Relaxed structures from a DFT study of Na on Ca's site in CaF2 (Fm-3m)

They can include metastable forms and reference structures, such as a clean host or a free molecule. Learned potentials proposed many of the starting structures, and made any amorphous part.

A periodic cell (Ca39F80Na, charge +1, net moment 2 μB), relaxed in HSE06:
120
Lattice="-5.4676 8.2014 8.2014 -8.2014 8.2014 -5.4676 -8.2014 -5.4676 8.2014" pbc="T T T"
F -6.799 6.831 -4.105
F -6.825 4.102 -1.383
F -4.075 4.103 -1.386
F -9.546 6.84 -1.381
F -6.833 6.847 -1.381
F -9.783 9.577 -1.378
Ca -2.734 2.734 -0.001
Ca -10.949 5.49 0.01
Ca -5.47 5.506 -0.044
Ca -8.227 8.198 -0.003
Ca -10.924 10.998 0.069
F -6.848 4.151 1.318
F -4.089 4.151 1.315
F -6.872 1.401 1.413
F -4.098 1.394 1.404
F -1.364 1.353 1.36
F -12.3 4.06 1.374
F -9.57 4.1 1.377
F -9.562 6.844 1.364
F -6.84 6.852 1.355
F -12.205 9.644 1.426
F -9.532 9.578 1.357
F -12.299 12.353 1.359
F -12.257 6.763 1.488
Ca -5.463 2.886 2.596
Ca -2.731 -0.073 2.696
Ca -10.912 2.741 2.733
Ca -8.224 5.477 2.731
Ca -10.943 8.201 2.748
Ca -13.656 10.92 2.728
Ca -13.66 16.387 2.742
Ca -13.599 5.404 2.765
F -15.053 6.822 3.879
F -4.06 -1.398 4.058
F -6.342 1.304 4.105
F -12.206 1.359 4.098
F -9.335 1.363 4.111
F -4.4 1.387 4.097
F -6.853 4.032 4.073
F -15.025 4.093 4.117
F -12.287 4.077 4.11
F -9.575 4.094 4.135
F -4.092 4.095 4.068
F -9.589 6.819 4.105
F -6.844 6.796 4.095
F -15.046 9.553 4.133
F -12.313 9.554 4.132
F -9.578 9.563 4.109
F -15.023 12.293 4.096
F -12.279 12.296 4.09
F -15.022 15.022 4.095
F -12.323 6.812 4.197
F -6.837 -1.302 4.577
Ca -16.434 5.467 5.434
Ca -10.91 -0.014 5.467
Ca -13.671 2.728 5.469
Ca -10.945 5.467 5.499
Ca -5.465 5.477 5.462
Ca -13.668 8.207 5.473
Ca -8.244 8.159 5.473
Ca -16.385 10.936 5.474
Ca -10.933 10.931 5.468
Ca -13.654 13.656 5.46
Ca -8.198 2.786 5.556
Na -5.24 0.001 5.695
F -6.844 -1.373 6.519
F -15.044 6.826 6.741
F -9.535 -1.391 6.83
F -12.303 1.37 6.817
F -9.61 1.379 6.825
F -15.119 4.108 6.837
F -12.34 4.102 6.834
F -6.823 4.13 6.829
F -17.768 6.836 6.838
F -9.586 6.83 6.841
F -6.837 6.832 6.83
F -17.776 9.567 6.823
F -15.037 12.313 6.835
F -6.86 -4.07 6.851
F -6.887 1.407 6.881
F -9.575 4.105 6.865
F -15.037 9.57 6.85
F -12.309 9.567 6.866
F -9.587 9.562 6.862
F -17.768 12.274 6.853
F -12.314 6.838 6.96
Ca -8.242 0.076 8.2
Ca -10.958 2.744 8.206
Ca -13.693 5.444 8.198
Ca -8.184 5.466 8.2
Ca -16.419 8.209 8.168
Ca -10.938 8.214 8.234
Ca -19.138 10.934 8.208
Ca -13.686 10.958 8.179
F -15.032 6.844 9.508
F -9.567 6.827 9.536
F -9.578 -1.351 9.567
F -12.309 1.383 9.56
F -9.578 1.387 9.56
F -15.021 4.109 9.569
F -12.286 4.117 9.56
F -9.548 4.099 9.581
F -17.755 6.843 9.576
F -20.504 9.593 9.565
F -17.77 9.562 9.562
F -15.057 9.563 9.57
F -12.286 6.837 9.808
Ca -13.747 8.199 10.849
Ca -10.929 0.023 10.931
Ca -13.677 2.724 10.915
Ca -16.417 5.446 10.923
Ca -10.848 5.417 10.945
Ca -19.119 8.211 10.942
F -14.99 6.799 12.249
F -12.307 1.388 12.297
F -15.082 4.042 12.293
F -12.327 4.159 12.287
F -17.736 6.832 12.3
Ca -13.804 5.319 13.673
F -15.084 4.057 15.049

A periodic cell (Ca39F80Na, net moment 1 μB), relaxed in HSE06:
120
Lattice="-5.4676 8.2014 8.2014 -8.2014 8.2014 -5.4676 -8.2014 -5.4676 8.2014" pbc="T T T"
Ca -8.21 8.194 -5.448
F -6.842 6.833 -4.1
F -6.829 4.099 -1.368
F -4.086 4.094 -1.37
F -9.549 6.84 -1.363
F -6.826 6.832 -1.369
F -9.526 9.572 -1.381
Ca -8.204 2.749 -0.004
Ca -2.751 2.732 0.017
Ca -10.954 5.507 0.008
Ca -5.47 5.461 0.002
Ca -8.194 8.203 -0.007
Ca -10.936 10.937 -0.008
F -6.851 1.364 1.332
F -4.108 1.362 1.35
F -1.365 1.377 1.358
F -12.313 4.068 1.367
F -9.58 4.108 1.371
F -6.839 4.1 1.366
F -4.103 4.1 1.366
F -9.547 6.844 1.364
F -6.822 6.836 1.363
F -12.221 9.649 1.422
F -9.53 9.568 1.353
F -12.301 12.349 1.361
F -12.265 6.786 1.455
Ca -8.242 0.083 2.734
Ca -10.936 2.733 2.736
Ca -13.591 5.427 2.742
Ca -8.205 5.464 2.732
Ca -10.951 8.206 2.716
Ca -13.659 10.923 2.715
Ca -2.749 0.004 2.757
Ca -5.468 2.725 2.756
F -15.042 6.829 3.865
F -4.063 -1.408 4.045
F -6.883 1.405 4.035
F -4.025 1.449 4.043
F -12.315 1.361 4.101
F -9.606 1.357 4.11
F -15.018 4.097 4.111
F -12.287 4.087 4.105
F -9.563 4.089 4.109
F -6.829 4.12 4.104
F -4.1 4.15 4.101
F -9.587 6.82 4.097
F -6.842 6.838 4.096
F -15.047 9.554 4.147
F -12.314 9.555 4.118
F -9.581 9.568 4.094
F -15.026 12.295 4.101
F -12.289 12.299 4.101
F -15.04 15.036 4.105
F -12.315 6.812 4.185
F -6.812 -1.335 4.506
Ca -16.403 5.465 5.44
Ca -10.943 -0.007 5.464
Na -5.289 0.185 5.471
Ca -13.671 2.725 5.477
Ca -8.164 2.713 5.469
Ca -10.923 5.453 5.488
Ca -5.47 5.48 5.466
Ca -13.66 8.209 5.467
Ca -8.246 8.168 5.461
Ca -16.386 10.933 5.482
Ca -10.94 10.928 5.461
Ca -13.671 13.667 5.468
F -6.812 -1.337 6.445
F -15.031 6.832 6.745
F -9.533 -1.392 6.839
F -12.307 1.36 6.835
F -9.604 1.36 6.825
F -15.014 4.11 6.843
F -12.299 4.1 6.835
F -9.559 4.089 6.848
F -6.825 4.119 6.829
F -17.759 6.836 6.823
F -9.578 6.824 6.829
F -6.84 6.838 6.835
F -17.776 9.564 6.83
F -12.309 9.565 6.827
F -9.587 9.561 6.832
F -15.039 12.31 6.836
F -6.867 -4.048 6.852
F -6.88 1.407 6.906
F -12.304 6.834 6.946
F -15.036 9.566 6.856
F -17.771 12.271 6.851
Ca -8.241 0.081 8.198
Ca -10.94 2.738 8.195
Ca -13.667 5.465 8.221
Ca -8.186 5.461 8.197
Ca -16.413 8.202 8.184
Ca -10.934 8.209 8.225
Ca -19.143 10.939 8.205
F -9.574 6.823 9.535
F -15.032 6.856 9.523
F -9.57 -1.345 9.567
F -12.3 1.368 9.565
F -9.575 1.385 9.565
F -15.012 4.111 9.573
F -12.277 4.107 9.561
F -9.547 4.094 9.58
F -17.764 6.838 9.565
F -20.507 9.609 9.572
F -17.775 9.56 9.561
F -15.049 9.583 9.575
F -12.305 6.833 9.817
Ca -10.942 0.003 10.939
Ca -13.669 2.727 10.918
Ca -10.849 5.431 10.943
Ca -16.416 5.465 10.909
Ca -19.141 8.201 10.931
F -12.305 1.409 12.301
F -15.082 4.063 12.288
F -12.329 4.153 12.289
F -17.748 6.831 12.298
F -14.994 6.807 12.271
Ca -13.804 5.339 13.668
F -15.087 4.063 15.044

A periodic cell (Ca39F80Na, charge -1), relaxed in HSE06:
120
Lattice="-5.4676 8.2014 8.2014 -8.2014 8.2014 -5.4676 -8.2014 -5.4676 8.2014" pbc="T T T"
F -6.78 6.778 -4.051
Ca -8.201 5.495 -2.761
F -6.833 4.101 -1.367
F -4.098 4.1 -1.369
F -9.565 6.836 -1.335
F -6.836 6.837 -1.344
F -9.566 9.564 -1.335
Na 0 0 0.001
Ca -8.202 2.739 -0.005
Ca -2.709 2.71 0.001
Ca -10.935 5.466 0.001
Ca -5.463 5.468 -0.009
Ca -8.203 8.199 0.006
Ca -10.936 10.933 0.002
F -6.845 1.37 1.371
F -4.13 1.367 1.367
F -1.424 1.422 1.422
F -12.27 4.093 1.368
F -9.55 4.101 1.367
F -6.827 4.101 1.366
F -4.098 4.103 1.368
F -12.3 6.825 1.368
F -9.567 6.831 1.385
F -6.831 6.832 1.367
F -12.3 9.55 1.371
F -9.571 9.564 1.386
F -12.305 12.271 1.372
Ca -8.202 -0.005 2.739
Ca -2.709 0.001 2.71
Ca -10.925 2.732 2.732
Ca -5.459 2.737 2.737
Ca -13.696 5.436 2.732
Ca -8.19 5.471 2.742
Ca -10.936 8.19 2.746
Ca -13.668 10.929 2.736
F -6.833 -1.367 4.101
F -4.098 -1.369 4.1
F -12.27 1.368 4.093
F -9.55 1.367 4.102
F -6.827 1.366 4.101
F -4.098 1.368 4.104
F -12.271 4.094 4.094
F -9.552 4.1 4.1
F -6.828 4.103 4.103
F -4.098 4.104 4.104
F -12.306 6.826 4.105
F -9.566 6.831 4.11
F -6.83 6.84 4.079
F -15.041 6.857 4.095
F -15.04 9.569 4.104
F -12.304 9.551 4.105
F -9.571 9.567 4.11
F -15.035 12.279 4.099
F -12.306 12.27 4.099
F -14.985 4.151 4.15
F -15.09 14.986 4.158
Ca -13.696 2.732 5.435
Ca -16.407 5.439 5.439
Ca -8.202 -2.761 5.495
Ca -10.935 0.001 5.466
Ca -5.463 -0.009 5.468
Ca -8.19 2.742 5.472
Ca -10.936 5.468 5.468
Ca -5.464 5.497 5.497
Ca -13.681 8.193 5.464
Ca -8.176 8.203 5.5
Ca -16.408 10.945 5.468
Ca -10.936 10.934 5.469
F -6.78 -4.05 6.778
F -9.565 -1.335 6.836
F -6.836 -1.343 6.837
F -12.3 1.368 6.825
F -9.567 1.385 6.831
F -6.831 1.367 6.832
F -12.306 4.105 6.826
F -9.565 4.109 6.831
F -6.83 4.079 6.84
F -17.774 6.832 6.831
F -15.044 6.833 6.833
F -12.319 6.835 6.835
F -9.601 6.841 6.841
F -6.887 6.785 6.785
F -17.772 9.567 6.832
F -15.044 9.569 6.834
F -12.321 9.568 6.834
F -9.601 9.567 6.843
F -17.773 12.304 6.835
F -15.038 12.302 6.834
F -15.041 4.095 6.857
Ca -8.203 0.006 8.2
Ca -10.935 2.745 8.19
Ca -13.681 5.464 8.193
Ca -8.175 5.5 8.203
Ca -16.412 8.199 8.199
Ca -10.946 8.203 8.204
Ca -19.162 10.935 8.226
F -12.3 1.371 9.55
F -20.447 9.514 9.514
F -9.566 -1.335 9.564
F -9.571 1.386 9.565
F -15.04 4.104 9.569
F -12.304 4.105 9.551
F -9.57 4.11 9.567
F -17.772 6.832 9.567
F -15.044 6.834 9.569
F -12.321 6.834 9.569
F -9.601 6.843 9.568
F -17.74 9.568 9.568
F -15.026 9.565 9.565
Ca -10.936 0.002 10.933
Ca -13.668 2.736 10.929
Ca -16.408 5.467 10.944
Ca -10.936 5.469 10.934
Ca -19.162 8.226 10.934
F -12.305 1.372 12.271
F -15.035 4.099 12.279
F -12.306 4.099 12.27
F -17.772 6.835 12.304
F -15.038 6.834 12.303
F -15.09 4.157 14.986

A periodic cell (Ca39F80Na, charge +1, net moment 2 μB), relaxed in DD-r2SCAN (45.6% exact exchange):
120
Lattice="-5.4035 8.1053 8.1053 -8.1053 8.1053 -5.4035 -8.1053 -5.4035 8.1053" pbc="T T T"
Ca -8.097 8.087 -5.388
F -6.723 6.751 -4.052
F -6.743 4.053 -1.361
F -4.025 4.055 -1.365
F -9.442 6.758 -1.359
F -6.754 6.767 -1.361
F -9.635 9.465 -1.356
Ca -8.12 2.722 -0.017
Ca -2.699 2.701 0.003
Ca -10.819 5.425 0.014
Ca -5.403 5.441 -0.04
Ca -8.127 8.105 -0.002
Ca -10.798 10.861 0.063
F -6.766 4.102 1.305
F -4.033 4.105 1.301
F -6.757 6.768 1.343
F -9.425 9.465 1.346
F -12.153 12.202 1.347
F -1.351 1.338 1.351
F -6.786 1.383 1.41
F -4.05 1.377 1.392
F -12.154 4.015 1.361
F -9.456 4.05 1.364
F -9.448 6.763 1.353
F -12.065 9.523 1.407
F -12.116 6.688 1.464
Ca -5.391 2.851 2.569
Ca -2.704 -0.063 2.677
Ca -10.782 2.706 2.707
Ca -13.443 5.346 2.731
Ca -8.124 5.411 2.701
Ca -10.811 8.103 2.719
Ca -13.492 10.79 2.698
F -14.869 6.744 3.871
F -4.029 -1.369 4.027
F -6.766 3.979 4.03
F -4.042 4.046 4.023
F -12.134 12.152 4.047
F -12.073 1.344 4.055
F -9.241 1.346 4.067
F -6.243 1.273 4.063
F -4.352 1.37 4.057
F -14.849 4.046 4.067
F -12.139 4.031 4.067
F -9.454 4.043 4.089
F -12.172 6.733 4.135
F -9.473 6.736 4.063
F -6.759 6.716 4.051
F -14.865 9.443 4.076
F -12.164 9.443 4.087
F -9.462 9.45 4.066
F -14.845 12.149 4.052
F -14.85 14.848 4.054
F -6.753 -1.273 4.545
Ca -10.778 -0.012 5.405
Ca -13.507 2.697 5.408
Ca -16.235 5.402 5.379
Ca -10.814 5.402 5.436
Ca -5.397 5.41 5.402
Ca -13.508 8.105 5.409
Ca -8.145 8.062 5.414
Ca -16.191 10.807 5.412
Ca -10.803 10.802 5.408
Ca -13.495 13.497 5.4
Ca -8.097 2.749 5.492
Na -5.17 -0.001 5.636
F -6.755 -1.357 6.436
F -12.15 1.354 6.74
F -9.486 1.362 6.75
F -14.866 6.745 6.69
F -17.564 9.458 6.75
F -6.778 -4.024 6.773
F -9.417 -1.376 6.754
F -6.79 1.375 6.785
F -14.922 4.059 6.756
F -12.185 4.054 6.762
F -9.458 4.057 6.786
F -6.739 4.076 6.756
F -9.472 6.749 6.773
F -6.753 6.748 6.754
F -17.561 6.756 6.757
F -9.471 9.45 6.785
F -6.801 9.407 6.776
F -14.858 9.455 6.768
F -12.162 9.453 6.793
F -17.556 12.134 6.775
F -14.859 12.168 6.759
F -12.167 6.758 6.861
Ca -8.134 0.066 8.102
Ca -10.822 2.711 8.114
Ca -13.525 5.385 8.109
Ca -8.087 5.401 8.11
Ca -16.223 8.111 8.081
Ca -10.81 8.114 8.141
Ca -18.911 10.807 8.115
F -9.456 6.746 9.438
F -14.856 6.761 9.417
F -9.458 -1.335 9.454
F -12.161 1.366 9.452
F -9.459 1.369 9.451
F -14.847 4.058 9.458
F -12.14 4.069 9.461
F -9.435 4.05 9.47
F -17.547 6.764 9.466
F -14.871 9.449 9.46
F -20.259 9.477 9.457
F -17.555 9.452 9.457
F -12.144 6.753 9.671
Ca -13.576 8.1 10.735
Ca -10.795 0.024 10.804
Ca -13.515 2.691 10.792
Ca -16.223 5.382 10.799
Ca -10.723 5.357 10.823
Ca -18.894 8.113 10.818
F -14.805 6.718 12.118
F -12.159 1.371 12.157
F -14.904 3.992 12.151
F -12.18 4.115 12.151
F -17.524 6.752 12.16
Ca -13.641 5.255 13.521

A periodic cell (Ca39F80Na, net moment 1 μB), relaxed in DD-r2SCAN (45.6% exact exchange):
120
Lattice="-5.4035 8.1053 8.1053 -8.1053 8.1053 -5.4035 -8.1053 -5.4035 8.1053" pbc="T T T"
Ca -8.113 8.099 -5.383
F -6.758 6.756 -4.05
Ca -8.106 5.403 -2.7
F -4.036 4.047 -1.353
F -6.748 4.052 -1.352
F -6.745 6.753 -1.352
F -9.414 9.463 -1.363
F -9.439 6.762 -1.348
Ca -8.108 2.717 -0.003
Ca -2.718 2.699 0.018
Ca -10.826 5.444 0.007
Ca -5.404 5.398 0.002
Ca -8.097 8.109 -0.007
Ca -10.806 10.811 -0.007
F -6.77 1.35 1.324
F -4.059 1.347 1.336
F -1.347 1.362 1.345
F -9.437 6.764 1.349
F -6.744 6.756 1.347
F -9.421 9.458 1.339
F -12.155 12.203 1.346
F -12.166 4.027 1.35
F -9.467 4.061 1.354
F -6.757 4.053 1.35
F -4.052 4.054 1.352
F -12.132 6.719 1.423
F -12.081 9.534 1.402
Ca -2.715 0.007 2.724
Ca -8.139 0.077 2.708
Ca -10.806 2.703 2.704
Ca -5.402 2.693 2.724
Ca -13.436 5.371 2.704
Ca -8.108 5.4 2.7
Ca -10.823 8.111 2.684
Ca -13.498 10.795 2.684
F -14.862 6.753 3.85
F -4.025 -1.381 4.005
F -6.791 1.379 3.997
F -3.979 1.43 4
F -9.473 6.741 4.05
F -6.76 6.758 4.049
F -9.467 9.457 4.047
F -12.165 1.347 4.054
F -9.487 1.344 4.062
F -12.144 4.042 4.058
F -9.449 4.041 4.06
F -14.84 4.054 4.056
F -6.749 4.07 4.055
F -4.05 4.1 4.053
F -12.166 6.735 4.117
F -14.869 9.446 4.089
F -12.167 9.446 4.071
F -14.85 12.153 4.054
F -12.146 12.158 4.053
F -14.862 14.861 4.058
F -6.727 -1.316 4.464
Ca -10.811 -0.006 5.402
Na -5.222 0.187 5.406
Ca -13.508 2.696 5.412
Ca -8.066 2.68 5.405
Ca -16.207 5.405 5.379
Ca -10.796 5.39 5.422
Ca -5.404 5.416 5.403
Ca -13.501 8.11 5.4
Ca -8.148 8.073 5.398
Ca -16.194 10.807 5.416
Ca -10.811 10.801 5.399
F -6.727 -1.317 6.353
F -9.486 1.345 6.746
F -17.549 6.76 6.741
F -14.853 6.754 6.689
F -6.786 -3.999 6.77
F -9.417 -1.376 6.761
F -12.159 1.345 6.755
F -6.788 1.38 6.815
F -9.446 4.042 6.765
F -14.839 4.065 6.758
F -12.155 4.054 6.759
F -6.744 4.068 6.751
F -9.467 6.745 6.755
F -12.159 6.754 6.84
F -6.759 6.758 6.755
F -17.566 9.457 6.753
F -14.858 9.455 6.77
F -12.164 9.453 6.752
F -9.473 9.45 6.753
F -17.562 12.133 6.77
F -14.863 12.168 6.758
Ca -8.137 0.075 8.098
Ca -10.809 2.707 8.101
Ca -13.504 5.407 8.126
Ca -8.091 5.398 8.103
Ca -16.217 8.108 8.091
Ca -10.808 8.111 8.128
Ca -18.917 10.813 8.109
F -9.46 6.744 9.43
F -14.854 6.777 9.428
F -9.454 -1.328 9.45
F -12.155 1.354 9.453
F -9.461 1.369 9.455
F -9.437 4.048 9.466
F -14.837 4.064 9.458
F -12.133 4.061 9.456
F -17.554 6.762 9.452
F -20.266 9.496 9.46
F -17.566 9.453 9.451
F -14.87 9.471 9.46
F -12.159 6.754 9.671
Ca -10.811 0.005 10.81
Ca -13.51 2.696 10.791
Ca -16.223 5.402 10.783
Ca -10.727 5.375 10.819
Ca -18.915 8.107 10.804
F -14.906 4.014 12.141
F -12.185 4.106 12.148
F -14.816 6.728 12.135
F -12.159 1.391 12.157
F -17.54 6.752 12.155
Ca -13.642 5.277 13.509
F -14.91 4.013 14.871

A periodic cell (Ca39F80Na, charge -1), relaxed in DD-r2SCAN (45.6% exact exchange):
120
Lattice="-5.4035 8.1053 8.1053 -8.1053 8.1053 -5.4035 -8.1053 -5.4035 8.1053" pbc="T T T"
F -6.706 6.704 -4.007
Ca -8.106 5.431 -2.729
F -6.754 4.053 -1.352
F -4.05 4.051 -1.352
F -9.454 6.755 -1.321
F -6.756 6.756 -1.328
F -9.454 9.452 -1.321
Na 0 0 0
Ca -8.106 2.707 -0.005
Ca -2.677 2.677 0.001
Ca -10.807 5.402 0.001
Ca -5.399 5.403 -0.008
Ca -8.107 8.103 0.005
Ca -10.807 10.805 0.002
F -6.765 1.354 1.355
F -4.081 1.351 1.351
F -1.402 1.4 1.4
F -12.128 4.046 1.352
F -9.44 4.053 1.351
F -6.748 4.053 1.351
F -4.051 4.054 1.352
F -12.157 6.746 1.353
F -9.455 6.75 1.367
F -6.751 6.751 1.351
F -12.156 9.439 1.355
F -9.459 9.452 1.368
F -12.16 12.128 1.355
Ca -8.106 -0.005 2.707
Ca -2.677 0 2.678
Ca -10.798 2.7 2.701
Ca -5.395 2.704 2.705
Ca -13.535 5.372 2.701
Ca -8.095 5.407 2.71
Ca -10.807 8.094 2.713
Ca -13.508 10.802 2.704
F -12.128 1.352 4.046
F -12.129 4.047 4.048
F -14.865 6.775 4.048
F -6.75 6.759 4.032
F -6.754 -1.352 4.054
F -4.05 -1.353 4.052
F -6.748 1.35 4.053
F -9.44 1.351 4.054
F -4.051 1.351 4.055
F -14.814 4.097 4.098
F -9.442 4.052 4.053
F -6.748 4.054 4.055
F -4.05 4.056 4.056
F -12.162 6.746 4.056
F -9.453 6.751 4.061
F -12.16 9.44 4.057
F -14.864 9.457 4.056
F -9.458 9.454 4.061
F -14.859 12.135 4.051
F -12.161 12.128 4.052
F -14.909 14.814 4.103
Ca -8.106 -2.729 5.431
Ca -10.807 0 5.403
Ca -5.399 -0.009 5.404
Ca -13.535 2.7 5.373
Ca -8.095 2.709 5.407
Ca -16.215 5.375 5.375
Ca -10.807 5.403 5.404
Ca -5.4 5.432 5.432
Ca -13.52 8.098 5.4
Ca -8.08 8.106 5.435
Ca -16.216 10.815 5.404
Ca -10.808 10.806 5.405
F -6.706 -4.008 6.704
F -12.157 1.352 6.746
F -12.162 4.056 6.747
F -6.801 6.709 6.71
F -9.454 -1.322 6.756
F -6.756 -1.329 6.756
F -9.455 1.366 6.751
F -6.751 1.35 6.752
F -14.865 4.048 6.776
F -6.75 4.031 6.76
F -9.453 4.06 6.752
F -17.565 6.751 6.751
F -14.867 6.752 6.753
F -12.173 6.755 6.755
F -9.486 6.76 6.76
F -17.564 9.456 6.753
F -14.867 9.457 6.755
F -12.175 9.456 6.754
F -9.487 9.455 6.761
F -17.565 12.159 6.756
F -14.861 12.159 6.754
Ca -8.107 0.005 8.104
Ca -10.807 2.712 8.095
Ca -13.52 5.4 8.098
Ca -8.08 5.434 8.107
Ca -16.219 8.102 8.103
Ca -10.817 8.107 8.107
Ca -18.938 10.806 8.13
F -12.156 1.354 9.44
F -12.16 4.056 9.441
F -20.213 9.407 9.408
F -9.454 -1.322 9.453
F -9.459 1.367 9.453
F -14.864 4.055 9.457
F -9.458 4.061 9.455
F -17.564 6.752 9.456
F -14.867 6.754 9.457
F -12.175 6.753 9.456
F -9.487 6.761 9.456
F -17.534 9.456 9.457
F -14.85 9.453 9.453
Ca -10.807 0.002 10.806
Ca -13.508 2.703 10.802
Ca -16.216 5.403 10.816
Ca -10.808 5.404 10.807
Ca -18.938 8.13 10.807
F -12.16 1.355 12.129
F -14.859 4.051 12.136
F -12.161 4.051 12.129
F -17.565 6.756 12.16
F -14.861 6.753 12.159
F -14.909 4.103 14.815

A periodic cell (Ca39F80Na, charge +1, net moment 2 μB), relaxed in r2SCAN:
120
Lattice="-5.4383 8.1575 8.1575 -8.1575 8.1575 -5.4383 -8.1575 -5.4383 8.1575" pbc="T T T"
Ca -8.147 8.141 -5.425
F -6.765 6.796 -4.077
F -6.785 4.079 -1.368
F -4.051 4.081 -1.371
F -9.497 6.803 -1.369
F -6.795 6.81 -1.367
F -9.732 9.526 -1.367
Ca -8.168 2.738 -0.014
Ca -2.716 2.719 0.003
Ca -10.886 5.459 0.013
Ca -5.437 5.474 -0.036
Ca -8.18 8.152 0.004
Ca -10.872 10.937 0.074
F -6.808 4.125 1.319
F -4.061 4.126 1.316
F -1.357 1.344 1.359
F -6.823 1.389 1.405
F -4.074 1.382 1.398
F -12.226 4.037 1.368
F -9.514 4.077 1.373
F -9.508 6.806 1.362
F -6.801 6.812 1.353
F -9.484 9.526 1.353
F -12.148 9.584 1.416
F -12.232 12.285 1.362
F -12.192 6.732 1.468
Ca -5.43 2.859 2.597
Ca -2.724 -0.074 2.686
Ca -10.846 2.723 2.724
Ca -13.521 5.376 2.742
Ca -8.175 5.447 2.721
Ca -10.884 8.156 2.733
Ca -13.58 10.859 2.718
F -14.968 6.785 3.863
F -4.047 -1.382 4.05
F -6.361 1.305 4.088
F -12.147 1.354 4.082
F -9.298 1.357 4.097
F -4.333 1.377 4.08
F -6.807 4.023 4.059
F -14.942 4.075 4.096
F -12.215 4.056 4.092
F -9.514 4.07 4.115
F -4.067 4.072 4.055
F -9.535 6.782 4.088
F -6.803 6.766 4.078
F -14.961 9.5 4.109
F -12.242 9.505 4.112
F -9.522 9.513 4.089
F -14.942 12.225 4.08
F -12.213 12.231 4.075
F -14.943 14.94 4.077
F -12.253 6.776 4.165
F -6.794 -1.307 4.505
Ca -10.85 -0.012 5.442
Ca -13.596 2.714 5.444
Ca -16.345 5.437 5.408
Ca -5.432 5.449 5.438
Ca -8.195 8.118 5.446
Ca -13.588 8.163 5.446
Ca -16.295 10.876 5.449
Ca -10.871 10.873 5.442
Ca -13.58 13.582 5.436
Ca -8.139 2.766 5.523
Ca -10.882 5.437 5.471
Na -5.231 0 5.648
F -6.802 -1.37 6.536
F -14.96 6.788 6.713
F -6.816 -4.053 6.816
F -9.482 -1.381 6.797
F -12.231 1.363 6.785
F -9.551 1.375 6.79
F -6.836 1.388 6.836
F -15.038 4.086 6.802
F -12.271 4.081 6.803
F -9.519 4.082 6.829
F -6.781 4.104 6.801
F -17.669 6.795 6.805
F -9.531 6.793 6.812
F -6.796 6.794 6.798
F -17.674 9.514 6.794
F -14.951 9.516 6.816
F -12.238 9.514 6.83
F -9.53 9.511 6.827
F -17.667 12.209 6.822
F -14.952 12.247 6.803
F -12.245 6.802 6.913
Ca -16.322 8.163 8.135
Ca -8.194 0.075 8.151
Ca -10.894 2.731 8.167
Ca -13.615 5.418 8.161
Ca -8.14 5.434 8.161
Ca -10.876 8.168 8.191
Ca -19.03 10.872 8.168
F -9.519 -1.343 9.517
F -12.239 1.373 9.514
F -9.523 1.379 9.513
F -14.942 4.083 9.52
F -12.221 4.096 9.519
F -9.498 4.076 9.535
F -17.657 6.808 9.53
F -14.944 6.807 9.474
F -9.519 6.786 9.493
F -20.388 9.538 9.52
F -17.665 9.51 9.517
F -14.961 9.508 9.528
F -12.217 6.795 9.74
Ca -13.646 8.154 10.82
Ca -10.865 0.021 10.877
Ca -13.6 2.709 10.863
Ca -16.325 5.419 10.87
Ca -10.795 5.391 10.901
Ca -19.014 8.167 10.89
F -12.236 1.375 12.236
F -14.995 4.025 12.23
F -12.256 4.125 12.23
F -17.641 6.796 12.239
F -14.91 6.767 12.198
Ca -13.717 5.299 13.605
F -14.997 4.035 14.975
